Relaxed structures from a DFT study of an N vacancy near the interface of Si3N4 on Si(001)

They can include metastable forms and reference structures, such as a clean host or a free molecule. Learned potentials proposed many of the starting structures, and made any amorphous part.

A periodic cell (H18N71Si163, charge +3), relaxed in r2SCAN:
252
Lattice="11.5491 0 0 0 11.5491 0 0.5542 0.4135 28.1478" pbc="T T T"
H 7.35 2.5 0.004
H 7.636 6.834 0.013
N 7.005 3.468 0.055
N 11.524 5.122 0.073
Si 6.531 8.909 0.064
N 6.559 10.603 0.143
H 0.217 6.079 0.302
N 4.178 3.979 0.364
N 4.169 0.198 0.585
Si 9.727 0.457 0.788
Si 10.019 4.618 0.924
Si 9.715 8.464 0.951
Si 2.622 3.512 1.062
Si 5.738 3.782 1.181
Si 2.55 11.539 1.234
Si 2.831 7.741 1.347
Si 5.655 11.396 1.428
Si 5.216 7.812 1.597
Si 9.998 2.401 2.194
Si 2.185 5.669 2.343
Si 9.818 6.407 2.381
Si 5.926 5.779 2.523
Si 9.63 10.2 2.48
Si 6.021 1.912 2.576
Si 2.158 9.652 2.585
Si 2.316 1.869 2.66
Si 5.724 9.666 2.961
Si 8.069 2.171 3.715
Si 0.23 6.045 3.695
Si 0.242 2.168 3.753
Si 7.916 6.052 3.77
Si 0.092 9.886 3.763
Si 4.007 5.76 3.9
Si 4.17 1.934 4.044
Si 7.834 9.859 3.963
Si 3.832 9.746 4.229
Si 0.197 4.111 5.116
Si 7.949 4.083 5.12
Si 0.182 7.926 5.144
Si 0.181 0.242 5.176
Si 7.915 0.286 5.228
Si 7.875 7.888 5.248
Si 4.061 3.918 5.317
Si 3.972 7.694 5.324
Si 4.013 0.129 5.498
Si 9.845 4.059 6.522
Si 9.828 0.191 6.594
Si 2.076 4.028 6.57
Si 6.041 4.032 6.564
Si 5.949 7.844 6.602
Si 2.033 7.855 6.612
Si 9.824 7.861 6.556
Si 2.017 0.21 6.683
Si 6.026 0.193 6.679
Si 9.817 2.152 7.923
Si 9.816 5.952 7.943
Si 9.82 9.781 7.947
Si 5.981 2.146 7.982
Si 2.041 2.151 7.991
Si 2.062 5.934 7.96
Si 5.969 5.931 7.963
Si 2.077 9.778 7.973
Si 5.98 9.765 7.973
Si 4.011 2.156 9.293
Si 7.912 2.15 9.317
Si 11.714 5.938 9.339
Si 4.012 5.961 9.287
Si 7.891 5.951 9.316
Si 7.894 9.742 9.334
Si 11.72 9.745 9.349
Si 4.025 9.776 9.302
Si 11.688 2.152 9.35
Si 4.012 0.186 10.59
Si 7.885 0.183 10.6
Si 11.719 0.178 10.62
Si 3.99 4.068 10.675
Si 7.869 4.061 10.714
Si 11.715 4.06 10.739
Si 7.867 7.826 10.737
Si 11.732 7.826 10.746
Si 4.011 7.851 10.695
Si 5.94 0.22 11.92
Si 2.099 0.206 11.955
Si 5.903 4.083 12.042
Si 9.797 11.669 11.957
Si 2.107 4.08 12.095
Si 9.791 4.07 12.085
Si 2.12 7.83 12.126
Si 5.909 7.828 12.098
Si 9.795 7.781 12.104
Si 5.864 2.12 13.309
Si 9.796 2.054 13.257
Si 9.788 9.762 13.34
Si 2.065 9.86 13.326
Si 5.96 9.867 13.274
Si 2.132 2.104 13.351
Si 2.132 5.926 13.601
Si 5.863 5.909 13.555
Si 9.792 5.914 13.584
Si 7.838 2.008 14.522
Si 11.715 2.028 14.6
Si 4.031 10.03 14.587
Si 7.85 9.733 14.666
Si 11.697 9.78 14.708
Si 4.008 2.187 14.8
Si 7.795 5.835 14.908
Si 11.752 5.918 14.985
Si 4.011 5.913 15.124
Si 7.841 11.706 15.917
Si 4.092 8.213 15.963
Si 11.618 11.727 16.015
Si 7.858 3.73 16.063
Si 11.683 3.794 16.109
Si 7.758 7.856 16.121
Si 3.999 0.286 16.154
Si 11.816 7.978 16.23
Si 3.979 3.777 16.596
H 9.585 9.788 17.131
Si 9.668 0.679 17.29
Si 9.763 3.152 17.304
Si 9.718 8.297 17.293
Si 5.889 8.505 17.444
Si 2.326 8.682 17.393
Si 6.03 11.672 17.419
Si 1.954 11.79 17.433
Si 6.196 3.158 17.643
Si 1.756 3.287 17.757
N 6.064 10.095 18.179
N 2.066 10.242 18.271
N 6.334 1.505 18.49
N 1.538 1.629 18.52
N 2.722 7.432 18.54
H 6.347 6.603 18.743
N 5.63 7.321 18.684
N 9.753 3.96 18.913
N 6.657 4.258 18.946
H 11.546 7.185 18.918
H 6.767 10.046 18.928
N 1.274 4.484 18.976
N 3.963 5.073 19.377
Si 4.147 6.811 19.355
Si 9.876 11.148 19.415
N 11.09 9.896 19.463
Si 1.321 7.334 19.552
Si 9.792 8.704 19.594
Si 8.203 4.024 19.764
Si 11.269 4.233 19.788
Si 1.203 10.148 19.807
Si 0.692 1.364 20.1
Si 5.317 4.245 20.101
N 8.693 10.055 20.101
Si 2.436 4.888 20.247
N 10.573 0.848 20.315
Si 6.426 1.664 20.261
H 9.953 1.651 20.379
N 1.595 8.733 20.572
N 5.071 2.658 20.681
N 11.913 2.91 20.724
N 7.794 2.622 20.774
N 1.732 6.331 20.823
N 1.532 11.536 20.834
H 3.977 10.199 20.922
N 9.281 7.761 20.981
N 8.358 5.052 21.129
N 4.146 7.189 21.121
H 6.076 8.598 21.128
N 10.916 5.111 21.279
H 6.528 5.77 21.397
N 5.984 0.537 21.54
N 5.761 5.116 21.493
Si 2.578 7.727 21.523
Si 8.319 9.187 21.571
Si 9.545 6.16 21.678
N 3.092 4.363 21.776
N 6.6 9.194 21.77
N 3.964 10.396 21.925
Si 11.188 3.588 22.111
Si 4.304 5.709 22.101
Si 4.859 1.77 22.154
Si 8.111 3.678 22.18
Si 2.619 11.478 22.228
Si 5.685 10.555 22.323
N 3.146 1.573 22.389
H 11.639 8.615 22.354
N 9.668 3.045 22.675
Si 2.511 3.131 22.836
H 10.936 11.557 22.776
N 11.361 7.958 23.074
N 2.469 8.082 23.12
N 0.817 3.093 23.23
N 8.994 9.5 23.205
N 9.271 6.466 23.417
N 7.407 4.293 23.65
Si 9.679 1.812 23.838
N 5.447 2.022 23.817
N 4.467 5.803 23.798
Si 9.865 8.068 23.821
N 2.019 10.83 23.791
N 10.751 11.816 23.754
N 8.252 0.873 23.868
Si 1.168 7.418 23.944
N 6.065 10.795 24.037
N 1.542 5.8 24.075
H 4.489 7.926 24.217
Si 9.078 10.928 24.203
Si 2.674 9.25 24.333
N 3.109 3.53 24.392
Si 5.978 5.067 24.382
Si 6.597 0.874 24.453
H 0.817 5.247 24.527
Si 8.381 5.49 24.535
Si 3.047 5.243 24.698
N 4.3 8.765 24.761
Si 0.819 11.616 24.786
Si 0.566 2.833 24.888
N 6.958 6.327 25.025
Si 4.49 2.783 25.095
N 10.423 2.466 25.162
N 1.408 8.448 25.336
Si 5.557 9.732 25.334
N 1.386 1.518 25.522
N 10.093 8.361 25.548
N 5.366 4.147 25.707
N 12.019 4.181 25.916
N 8.727 10.7 25.868
N 9.161 4.919 25.972
N 11.822 10.754 26.096
N 6.598 0.984 26.194
Si 10.36 3.766 26.219
Si 11.644 9.055 26.239
N 3.977 1.746 26.347
N 3.022 5.459 26.437
N 6.871 8.741 26.366
Si 8.751 9.074 26.376
N 4.713 10.583 26.519
Si 6.496 6.907 26.558
Si 5.062 0.618 27.013
Si 2.359 1.756 26.953
Si 4.688 5.184 26.959
H 4.039 10.041 27.044
Si 7.999 11.881 27.04
Si 1.563 4.701 27.12
H 10.272 3.315 27.611
Si 8.633 5.09 27.661
N 7.676 6.487 27.727
Si 11.985 11.106 27.797
N 9.065 1.275 27.859
N 2.164 3.269 27.875
N 11.584 9.283 27.995
N 2.033 11.921 27.987
H 3.022 8.314 28.053
N 8.81 8.908 28.083

A periodic cell (H18N71Si163, charge -1), relaxed in r2SCAN:
252
Lattice="11.5491 0 0 0 11.5491 0 0.5542 0.4135 28.1478" pbc="T T T"
H 7.322 2.495 0.026
N 6.958 3.456 0.048
Si 6.514 8.875 0.036
N 11.461 5.09 0.058
N 6.56 10.567 0.135
H 0.161 6.045 0.291
N 4.141 4.02 0.385
N 4.164 0.19 0.577
Si 9.71 0.45 0.803
Si 9.976 4.593 0.955
Si 9.679 8.439 0.958
Si 2.593 3.519 1.085
Si 5.703 3.781 1.19
Si 2.549 11.536 1.246
Si 2.819 7.731 1.342
Si 5.651 11.373 1.418
Si 5.202 7.794 1.579
Si 9.983 2.386 2.199
Si 2.157 5.665 2.337
Si 9.793 6.393 2.381
Si 5.912 5.772 2.523
Si 9.606 10.192 2.464
Si 6.001 1.896 2.561
Si 2.154 9.65 2.576
Si 2.304 1.859 2.659
Si 5.711 9.653 2.942
Si 8.045 2.166 3.708
Si 0.209 6.054 3.698
Si 0.228 2.162 3.755
Si 7.894 6.046 3.777
Si 0.084 9.876 3.753
Si 3.984 5.76 3.892
Si 4.157 1.929 4.042
Si 7.82 9.844 3.956
Si 3.83 9.726 4.223
Si 0.189 4.107 5.104
Si 7.936 4.074 5.117
Si 0.175 7.925 5.142
Si 0.171 0.23 5.168
Si 7.896 0.275 5.217
Si 7.862 7.884 5.246
Si 4.051 3.918 5.305
Si 3.949 7.692 5.323
Si 4.003 0.122 5.483
Si 9.835 4.057 6.514
Si 9.815 0.187 6.586
Si 2.064 4.026 6.565
Si 6.023 4.033 6.562
Si 2.022 7.842 6.62
Si 5.933 7.838 6.599
Si 9.817 7.86 6.555
Si 2.009 0.197 6.677
Si 6.011 0.191 6.675
Si 9.813 2.15 7.91
Si 9.812 5.948 7.934
Si 9.806 9.777 7.938
Si 2.037 2.147 7.981
Si 5.974 2.148 7.977
Si 2.051 5.927 7.963
Si 5.964 5.932 7.96
Si 2.066 9.769 7.972
Si 5.969 9.761 7.966
Si 11.685 2.15 9.347
Si 4.005 2.153 9.293
Si 7.909 2.153 9.31
Si 11.707 5.933 9.34
Si 4.005 5.956 9.29
Si 7.885 5.952 9.31
Si 7.883 9.746 9.33
Si 4.016 9.777 9.304
Si 11.711 9.751 9.347
Si 4.013 0.187 10.598
Si 7.885 0.187 10.598
Si 11.711 0.178 10.627
Si 3.994 4.068 10.683
Si 7.875 4.067 10.713
Si 11.711 4.06 10.743
Si 4.007 7.849 10.7
Si 7.865 7.825 10.736
Si 11.718 7.825 10.744
Si 5.947 0.228 11.921
Si 2.098 0.211 11.959
Si 5.911 4.087 12.042
Si 9.79 11.677 11.963
Si 2.104 4.084 12.097
Si 9.79 4.073 12.089
Si 2.107 7.839 12.119
Si 5.911 7.832 12.099
Si 9.787 7.789 12.105
Si 5.873 2.13 13.314
Si 9.796 2.062 13.267
Si 2.066 9.863 13.331
Si 5.969 9.874 13.274
Si 2.137 2.109 13.358
Si 9.785 9.765 13.35
Si 2.128 5.941 13.598
Si 5.87 5.915 13.558
Si 9.793 5.922 13.589
Si 7.844 2.022 14.533
Si 11.716 2.031 14.597
Si 4.04 10.033 14.573
Si 7.853 9.746 14.677
Si 11.697 9.792 14.713
Si 4.018 2.2 14.797
Si 7.799 5.846 14.919
Si 11.75 5.934 14.989
Si 4.011 5.935 15.117
Si 7.836 11.723 15.932
Si 4.104 8.231 15.971
Si 11.63 11.735 16.026
Si 4.003 0.289 16.134
Si 7.858 3.745 16.08
Si 11.707 3.8 16.1
Si 7.758 7.871 16.14
Si 11.822 7.991 16.243
Si 3.987 3.81 16.579
H 9.584 9.801 17.152
Si 9.669 0.69 17.289
Si 9.789 3.161 17.286
Si 9.723 8.311 17.305
Si 2.337 8.696 17.389
Si 6.016 11.7 17.402
Si 1.982 11.798 17.403
Si 5.895 8.533 17.456
Si 6.166 3.205 17.643
Si 1.797 3.316 17.731
N 6.059 10.128 18.194
N 2.099 10.259 18.27
N 6.273 1.544 18.48
N 1.619 1.648 18.493
N 2.744 7.444 18.54
H 6.345 6.629 18.746
N 5.645 7.366 18.724
N 9.799 4.001 18.884
N 6.654 4.323 18.945
N 1.321 4.53 18.944
H 11.558 7.178 18.901
H 6.802 10.088 18.903
N 4.002 5.106 19.419
Si 4.159 6.845 19.384
N 11.117 9.901 19.443
Si 9.914 11.165 19.401
Si 1.332 7.336 19.533
Si 9.812 8.717 19.61
Si 8.225 4.059 19.685
Si 11.322 4.25 19.77
Si 1.23 10.163 19.795
Si 0.778 1.373 20.058
N 8.737 10.08 20.124
N 10.663 0.873 20.236
Si 6.429 1.688 20.237
Si 5.364 4.316 20.168
Si 2.459 4.901 20.257
H 10.044 1.658 20.401
N 1.593 8.738 20.549
N 7.849 2.606 20.631
N 5.141 2.731 20.743
N 0.5 2.93 20.667
N 1.729 6.339 20.815
N 1.59 11.545 20.824
H 4.001 10.246 20.894
N 9.288 7.759 20.986
H 6.129 8.689 21.016
N 8.392 5.032 21.107
N 4.127 7.224 21.145
N 10.944 5.066 21.289
N 6.005 0.566 21.533
H 6.51 5.897 21.501
Si 2.551 7.745 21.522
N 5.774 5.209 21.58
Si 8.346 9.218 21.598
Si 9.583 6.151 21.692
N 6.619 9.218 21.738
N 3.106 4.395 21.8
N 3.991 10.408 21.903
Si 8.329 3.572 22.015
Si 11.262 3.489 22.061
Si 4.906 1.802 22.187
Si 4.269 5.77 22.165
Si 2.659 11.491 22.245
Si 5.705 10.569 22.31
N 3.187 1.595 22.381
N 9.805 2.758 22.414
H 11.587 8.709 22.44
Si 2.538 3.141 22.85
H 11.003 11.58 22.832
N 11.303 7.945 23.042
N 2.406 8.101 23.11
N 0.854 3.066 23.223
N 8.97 9.537 23.225
N 9.25 6.435 23.424
N 8.039 3.816 23.743
Si 9.816 8.083 23.823
N 2.108 10.85 23.824
N 10.887 11.52 23.844
N 8.242 0.937 23.922
N 5.45 2 23.856
Si 9.142 2.404 23.949
N 4.28 5.982 23.873
Si 1.108 7.433 23.933
N 6.055 10.782 24.026
N 1.427 5.804 24.087
Si 9.225 11.048 24.21
Si 5.757 5.065 24.346
H 4.423 7.851 24.294
Si 2.666 9.248 24.332
N 3.118 3.565 24.397
Si 6.593 0.844 24.482
H 0.688 5.261 24.523
Si 8.418 5.356 24.531
Si 2.931 5.276 24.727
N 4.28 8.755 24.753
Si 0.807 11.552 24.792
Si 0.491 2.779 24.852
N 6.957 6.177 24.941
N 10.334 2.564 25.092
Si 4.478 2.79 25.109
N 1.381 8.447 25.323
Si 5.549 9.71 25.312
N 1.319 1.499 25.539
N 10.085 8.364 25.545
N 5.31 4.153 25.763
N 12.033 4.13 25.907
N 8.748 10.731 25.864
N 9.188 4.94 26.031
N 6.578 0.969 26.217
N 11.882 10.725 26.159
N 3.941 1.719 26.331
Si 10.387 3.783 26.264
N 6.874 8.705 26.295
Si 11.635 9.044 26.262
Si 8.745 9.101 26.344
N 2.96 5.48 26.464
Si 6.5 6.852 26.467
N 4.727 10.558 26.519
Si 2.324 1.742 26.95
Si 5.036 0.604 27.01
Si 4.638 5.208 26.973
H 4.026 10.022 27.013
Si 7.996 11.868 27.047
Si 1.532 4.67 27.136
H 10.329 3.278 27.636
Si 8.601 5.079 27.69
N 7.633 6.471 27.692
Si 11.991 11.084 27.839
N 9.047 1.279 27.869
N 2.152 3.253 27.888
H 8.183 7.257 28.041
H 3.008 8.316 28.049
N 8.789 8.875 28.05
N 11.565 9.245 28.022
N 2.029 11.916 28.005

A periodic cell (H18N71Si163, charge -2, net moment 1 μB), relaxed in r2SCAN:
252
Lattice="11.5491 0 0 0 11.5491 0 0.5542 0.4135 28.1478" pbc="T T T"
H 7.318 2.498 0.018
N 6.952 3.459 0.039
Si 6.515 8.878 0.041
N 11.457 5.09 0.052
N 6.556 10.57 0.129
H 0.171 6.036 0.306
N 4.14 4.016 0.382
N 4.163 0.188 0.573
Si 9.708 0.45 0.805
Si 9.975 4.593 0.959
Si 9.68 8.438 0.961
Si 2.59 3.52 1.085
Si 5.703 3.781 1.19
Si 2.548 11.535 1.247
Si 2.821 7.734 1.338
Si 5.649 11.374 1.419
Si 5.2 7.791 1.575
Si 9.985 2.387 2.199
Si 2.158 5.669 2.337
Si 9.794 6.396 2.38
Si 5.914 5.771 2.523
Si 9.608 10.194 2.462
Si 6 1.897 2.561
Si 2.152 9.649 2.574
Si 2.304 1.86 2.656
Si 5.712 9.65 2.938
Si 8.045 2.167 3.704
Si 0.209 6.05 3.7
Si 0.228 2.162 3.755
Si 7.896 6.045 3.775
Si 0.085 9.874 3.753
Si 3.985 5.763 3.891
Si 4.155 1.931 4.04
Si 7.821 9.842 3.95
Si 3.831 9.722 4.219
Si 0.194 4.105 5.106
Si 7.939 4.072 5.118
Si 0.179 7.922 5.144
Si 0.173 0.229 5.168
Si 7.899 0.274 5.213
Si 7.864 7.884 5.246
Si 4.051 3.919 5.307
Si 3.949 7.691 5.328
Si 4.004 0.12 5.477
Si 9.84 4.054 6.514
Si 9.817 0.185 6.583
Si 2.067 4.022 6.569
Si 6.026 4.034 6.562
Si 2.022 7.837 6.626
Si 5.935 7.837 6.6
Si 9.82 7.856 6.555
Si 2.013 0.192 6.676
Si 6.012 0.19 6.671
Si 9.819 2.146 7.907
Si 9.814 5.946 7.932
Si 9.807 9.776 7.933
Si 2.046 2.141 7.98
Si 5.976 2.146 7.974
Si 2.054 5.922 7.967
Si 5.966 5.93 7.96
Si 2.067 9.766 7.973
Si 5.969 9.762 7.963
Si 4.012 2.147 9.296
Si 11.692 2.145 9.345
Si 7.915 2.152 9.306
Si 11.708 5.931 9.34
Si 4.009 5.951 9.293
Si 7.888 5.95 9.311
Si 7.883 9.745 9.326
Si 4.017 9.773 9.306
Si 11.709 9.75 9.345
Si 4.017 0.182 10.603
Si 7.887 0.186 10.596
Si 11.714 0.175 10.631
Si 3.999 4.062 10.687
Si 7.878 4.063 10.713
Si 11.715 4.056 10.742
Si 4.007 7.845 10.703
Si 7.863 7.826 10.736
Si 11.718 7.826 10.743
Si 5.952 0.224 11.921
Si 2.101 0.207 11.963
Si 5.918 4.083 12.042
Si 9.79 11.678 11.963
Si 2.107 4.082 12.097
Si 9.794 4.071 12.085
Si 2.106 7.837 12.117
Si 5.912 7.828 12.099
Si 9.787 7.789 12.1
Si 5.875 2.127 13.315
Si 9.795 2.062 13.268
Si 9.787 9.765 13.348
Si 2.071 9.858 13.333
Si 5.973 9.868 13.273
Si 2.138 2.108 13.36
Si 2.126 5.942 13.596
Si 5.869 5.911 13.557
Si 9.795 5.922 13.582
Si 7.846 2.02 14.538
Si 11.715 2.032 14.6
Si 4.046 10.031 14.575
Si 7.856 9.744 14.677
Si 11.701 9.793 14.713
Si 4.018 2.198 14.8
Si 7.8 5.846 14.917
Si 11.746 5.936 14.989
Si 4.01 5.934 15.119
Si 7.836 11.72 15.934
Si 4.107 8.226 15.972
Si 11.631 11.733 16.027
Si 4.002 0.288 16.136
Si 7.856 3.748 16.081
Si 11.706 3.803 16.101
Si 7.758 7.87 16.14
Si 11.823 7.992 16.243
Si 3.988 3.81 16.575
H 9.575 9.803 17.176
Si 9.668 0.693 17.288
Si 9.788 3.158 17.284
Si 9.722 8.31 17.304
Si 2.337 8.701 17.385
Si 6.014 11.698 17.401
Si 1.983 11.797 17.402
Si 5.896 8.533 17.456
Si 6.163 3.208 17.636
Si 1.797 3.315 17.725
N 6.054 10.128 18.2
N 2.101 10.261 18.277
N 6.272 1.543 18.481
N 1.618 1.647 18.495
N 2.746 7.452 18.544
H 6.343 6.625 18.742
N 5.649 7.37 18.733
N 9.798 3.999 18.887
N 6.652 4.322 18.948
N 1.319 4.53 18.945
H 11.557 7.178 18.905
H 6.803 10.088 18.901
N 4 5.11 19.421
Si 4.159 6.848 19.382
N 11.117 9.901 19.448
Si 9.914 11.165 19.397
Si 1.332 7.34 19.532
Si 9.812 8.715 19.608
Si 8.223 4.058 19.684
Si 11.321 4.249 19.767
Si 1.229 10.163 19.796
Si 0.776 1.373 20.055
N 8.737 10.078 20.124
N 10.663 0.869 20.239
Si 6.426 1.689 20.232
Si 5.363 4.316 20.165
Si 2.458 4.903 20.253
H 10.044 1.657 20.398
N 7.845 2.607 20.634
N 1.59 8.739 20.555
N 5.136 2.73 20.741
N 0.499 2.929 20.666
N 1.729 6.341 20.815
N 1.588 11.545 20.827
H 3.999 10.246 20.892
N 9.289 7.758 20.988
H 6.133 8.697 21.008
N 8.392 5.032 21.108
N 4.127 7.227 21.146
N 10.945 5.067 21.289
N 6.003 0.567 21.532
H 6.504 5.898 21.489
Si 2.55 7.745 21.521
N 5.773 5.206 21.577
Si 8.347 9.218 21.596
Si 9.583 6.15 21.691
N 6.619 9.218 21.738
N 3.102 4.395 21.797
N 3.99 10.408 21.901
Si 8.328 3.572 22.015
Si 11.261 3.488 22.058
Si 4.904 1.803 22.184
Si 4.269 5.769 22.157
Si 2.657 11.491 22.243
Si 5.704 10.571 22.308
N 3.186 1.594 22.382
N 9.806 2.756 22.411
H 11.587 8.7 22.43
Si 2.536 3.14 22.846
H 11.004 11.579 22.83
N 11.304 7.945 23.044
N 2.408 8.099 23.111
N 0.853 3.067 23.222
N 8.969 9.537 23.224
N 9.249 6.435 23.424
N 8.043 3.813 23.743
Si 9.816 8.083 23.823
N 2.109 10.848 23.824
N 10.887 11.519 23.842
N 8.242 0.938 23.919
N 5.45 2.008 23.854
Si 9.143 2.405 23.946
N 4.282 5.973 23.867
Si 1.109 7.434 23.934
N 6.053 10.786 24.024
N 1.428 5.805 24.087
Si 9.224 11.049 24.208
H 4.427 7.855 24.284
Si 2.667 9.247 24.331
N 3.119 3.563 24.392
Si 5.749 5.077 24.363
Si 6.593 0.848 24.478
H 0.69 5.261 24.524
Si 8.419 5.352 24.53
Si 2.931 5.272 24.726
N 4.283 8.755 24.748
Si 0.49 2.778 24.849
Si 0.806 11.551 24.792
N 6.956 6.177 24.937
N 10.334 2.562 25.09
Si 4.473 2.785 25.11
N 1.383 8.447 25.324
Si 5.551 9.71 25.309
N 1.319 1.499 25.535
N 10.084 8.365 25.544
N 5.301 4.154 25.762
N 12.032 4.129 25.904
N 8.746 10.732 25.86
N 9.188 4.939 26.03
N 6.577 0.971 26.213
N 11.881 10.725 26.158
N 3.939 1.714 26.328
Si 10.386 3.781 26.263
N 6.875 8.706 26.288
Si 11.635 9.045 26.263
Si 8.745 9.104 26.343
N 2.959 5.479 26.461
Si 6.502 6.857 26.466
N 4.724 10.557 26.512
Si 2.322 1.74 26.949
Si 5.036 0.601 27.01
Si 4.634 5.205 26.977
H 4.037 10.016 27.018
Si 7.996 11.871 27.046
Si 1.53 4.669 27.136
H 10.33 3.275 27.634
Si 8.602 5.08 27.691
N 7.639 6.475 27.683
Si 11.989 11.084 27.841
N 9.049 1.28 27.862
N 2.153 3.253 27.882
H 8.185 7.26 28.039
H 3.008 8.321 28.044
N 8.789 8.88 28.047
N 11.565 9.244 28.02
N 2.028 11.915 28.002
